Relaxed surfaces of CAc4SeIrI (Pm)

Miller indices refer to the conventional cell with roughly a = 7.5 Å, b = 4.3 Å, c = 16.3 Å, beta = 97.4°. A slab's termination, or an adsorbate's site, needn't be the most stable one. Unless it was free, the lattice is the bulk crystal's, which may come from another functional.

A (001) slab (8 Ac, 2 C, 2 I, 2 Ir and 2 Se atoms), relaxed in r2SCAN with the first 6 atoms held:
16
Lattice="4.2955 0 0 0 7.6432 0 0 0 28.9239" pbc="T T F"
Se 2.148 6.174 13.33
Se 0 2.284 13.375
Ac 0 4.96 15.191
Ac 2.148 0.986 15.39
C 0 7.036 16.631
C 0 0.592 17.315
Ac 0 2.345 7.947
Ac 2.148 6.159 7.965
Ir 2.148 1.061 9.428
Ir 0 4.872 9.449
Ac 2.148 3.589 11.169
Ac 0 7.443 11.154
Ac 2.148 6.681 18.468
Ac 0 2.716 18.666
I 0 5.4 20.779
I 2.148 1.445 20.886

A (001) slab (16 Ac, 4 C, 4 I, 4 Ir and 4 Se atoms), relaxed in r2SCAN with the first 18 atoms held:
32
Lattice="4.2955 0 0 0 15.2864 0 0 0 31.7984" pbc="T T F"
Ir 2.148 1.057 12.295
Ir 0 4.878 12.306
Ir 2.148 8.701 12.295
Ir 0 12.521 12.306
Ac 2.148 3.589 14.005
Ac 0 7.438 13.988
Ac 2.148 11.232 14.005
Ac 0 15.081 13.988
Se 0 2.284 16.25
Se 2.148 6.174 16.204
Se 0 9.927 16.25
Se 2.148 13.817 16.204
Ac 0 4.96 18.066
Ac 0 12.603 18.066
Ac 2.148 0.986 18.264
Ac 2.148 8.629 18.264
C 0 7.036 19.505
C 0 14.679 19.505
I 2.148 11.318 8.178
Ac 0 10.048 10.698
Ac 0 2.329 10.804
Ac 2.148 6.182 10.825
Ac 2.148 13.726 10.764
C 0 0.568 20.206
C 0 8.225 20.174
Ac 2.148 6.659 21.288
Ac 2.148 14.289 21.349
Ac 0 2.697 21.554
Ac 0 10.288 21.555
I 0 5.547 23.677
I 0 12.934 23.692
I 2.148 1.414 23.778
